Relaxed structures: BaFe2H6

Films of BaFe2H6 with (10-11) faces were cut to different thicknesses. Each has the bulk's composition, and bare surfaces. Indices refer to the conventional cell of the ordered crystal (P6/mmm). The in-plane lattice was held at the bulk's, and all atoms relaxed.

BaFe2H6 (P6/mmm), spin-polarized, relaxed in PBEsol:
{"group": "P6/mmm", "cell": {"a": 4.507, "c": 5.011}, "sites": [["Ba", "1a", 0, 0, 0], ["Fe", "2d", "1/3", "2/3", 0.5], ["H", "6i", 0, 0.5, 0.2875]]}

The (10-11) surface of BaFe2H6 (P6/mmm), 6.2 Å film, spin-polarized, relaxed in r2SCAN:
18
Lattice="4.5566 0 0 -2.2783 6.4923 0 0 0 17.8515" pbc="T T F"
H 0 3.693 6.393
H -1.232 6.367 6.727
H 1.232 6.367 6.727
Ba 2.278 2.399 7.215
Fe 0 5.243 7.17
Fe 2.278 6.029 7.961
H 0 1.19 8.213
H -1.255 4.777 8.251
H 1.255 4.777 8.251
H 1.023 2.558 9.601
H 3.533 2.558 9.601
H 2.278 6.145 9.639
Fe 0 1.305 9.89
Ba 0 4.936 10.637
Fe 2.278 2.092 10.682
H 1.047 0.967 11.124
H 3.51 0.967 11.124
H 2.278 3.641 11.459

The (10-11) surface of BaFe2H6 (P6/mmm), 6.2 Å film, spin-polarized, relaxed in PBEsol:
18
Lattice="4.5069 0 0 -2.2534 6.3519 0 0 0 17.8515" pbc="T T F"
H 0 3.573 6.505
H -1.219 6.218 6.733
H 1.219 6.218 6.733
Ba 2.253 2.329 7.24
Fe 0 5.118 7.204
Fe 2.253 5.886 7.975
H 0 1.183 8.207
H -1.238 4.626 8.265
H 1.238 4.626 8.265
H 1.016 2.55 9.586
H 3.491 2.55 9.586
H 2.253 5.993 9.644
Fe 0 1.29 9.876
Fe 2.253 2.058 10.647
Ba 0 4.847 10.612
H 1.035 0.959 11.118
H 3.472 0.959 11.118
H 2.253 3.603 11.347

The (10-11) surface of BaFe2H6 (P6/mmm), 9.2 Å film, spin-polarized, relaxed in r2SCAN:
27
Lattice="4.5566 0 0 -2.2783 6.4923 0 0 0 20.9321" pbc="T T F"
H 0 3.755 6.277
H -1.205 6.455 6.647
H 1.205 6.455 6.647
Fe 0 5.298 7.035
Ba 2.278 2.44 7.263
Fe 2.278 6.11 7.902
H -1.242 4.817 8.103
H 1.242 4.817 8.103
H 0 1.278 8.239
H 2.278 6.104 9.588
H 1.154 2.498 9.779
H 3.403 2.498 9.779
Fe 0 1.259 9.957
Ba 0 4.89 10.466
Fe 2.278 2.029 10.975
H 1.124 0.789 11.153
H 3.432 0.789 11.153
H 2.278 3.676 11.344
H 2.278 2.01 12.693
H -1.242 4.963 12.83
H 1.242 4.963 12.83
Fe 2.278 3.67 13.03
Ba 0 0.847 13.669
Fe 0 4.482 13.898
H 1.205 3.325 14.285
H 3.352 3.325 14.285
H 0 6.024 14.655

The (10-11) surface of BaFe2H6 (P6/mmm), 9.2 Å film, spin-polarized, relaxed in PBEsol:
27
Lattice="4.5069 0 0 -2.2534 6.3519 0 0 0 20.9321" pbc="T T F"
H 0 3.588 6.55
H -1.205 6.295 6.694
H 1.205 6.295 6.694
Fe 0 5.164 7.129
Ba 2.253 2.326 7.343
Fe 2.253 5.937 7.924
H -1.255 4.667 8.148
H 1.255 4.667 8.148
H 0 1.219 8.244
H 2.253 5.939 9.562
H 1.149 2.449 9.784
H 3.358 2.449 9.784
Fe 0 1.221 9.953
Ba 0 4.784 10.466
Fe 2.253 1.995 10.979
H 1.104 0.767 11.149
H 3.403 0.767 11.149
H 2.253 3.629 11.37
H 2.253 1.997 12.688
H -1.255 4.901 12.784
H 1.255 4.901 12.784
Fe 2.253 3.631 13.009
Ba 0 0.89 13.589
Fe 0 4.404 13.803
H 1.205 3.273 14.238
H 3.302 3.273 14.238
H 0 5.981 14.382

The (10-11) surface of BaFe2H6 (P6/mmm), 12.3 Å film, spin-polarized, relaxed in r2SCAN:
36
Lattice="4.5566 0 0 -2.2783 6.4923 0 0 0 24.0127" pbc="T T F"
H 0 3.756 6.299
H -1.215 6.46 6.636
H 1.215 6.46 6.636
Fe 0 5.309 7.042
Ba 2.278 2.453 7.24
Fe 2.278 6.117 7.878
H -1.253 4.843 8.113
H 1.253 4.843 8.113
H 0 1.284 8.181
H 2.278 6.14 9.548
H 1.144 2.544 9.728
H 3.413 2.544 9.728
Fe 0 1.295 9.889
Ba 0 4.909 10.502
Fe 2.278 2.085 10.934
H 1.135 0.826 11.054
H 3.422 0.826 11.054
H 2.278 3.742 11.365
H 2.278 1.991 12.648
H -1.135 4.906 12.959
H 1.135 4.906 12.959
Fe 2.278 3.647 13.078
Ba 0 0.823 13.511
Fe 0 4.437 14.124
H 1.144 3.189 14.285
H 3.413 3.189 14.285
H 0 6.084 14.465
H 0 4.448 15.832
H 1.253 0.889 15.9
H 3.304 0.889 15.9
Fe 0 6.107 16.135
Ba 2.278 3.279 16.773
Fe 0 0.423 16.971
H -1.063 5.765 17.377
H 1.063 5.765 17.377
H 0 1.976 17.713

The (10-11) surface of BaFe2H6 (P6/mmm), 12.3 Å film, spin-polarized, relaxed in PBEsol:
36
Lattice="4.5069 0 0 -2.2534 6.3519 0 0 0 24.0127" pbc="T T F"
H 0 3.606 6.542
H -1.207 6.293 6.698
H 1.207 6.293 6.698
Fe 0 5.173 7.147
Ba 2.253 2.348 7.331
Fe 2.253 5.944 7.929
H 0 1.238 8.219
H -1.247 4.682 8.181
H 1.247 4.682 8.181
H 2.253 5.959 9.577
H 1.138 2.489 9.766
H 3.369 2.489 9.766
Fe 0 1.25 9.92
Ba 0 4.79 10.523
Fe 2.253 2.034 10.953
H 1.121 0.799 11.086
H 3.386 0.799 11.086
H 2.253 3.661 11.38
H 2.253 1.947 12.633
H -1.121 4.81 12.927
H 1.121 4.81 12.927
Fe 2.253 3.574 13.06
Ba 0 0.818 13.489
Fe 0 4.359 14.093
H 1.138 3.12 14.246
H 3.369 3.12 14.246
H 0 6.001 14.436
H 1.247 0.927 15.832
H 3.26 0.927 15.832
H 0 4.371 15.793
Fe 0 6.016 16.083
Ba 2.253 3.26 16.681
Fe 0 0.435 16.865
H -1.046 5.667 17.315
H 1.046 5.667 17.315
H 0 2.002 17.471
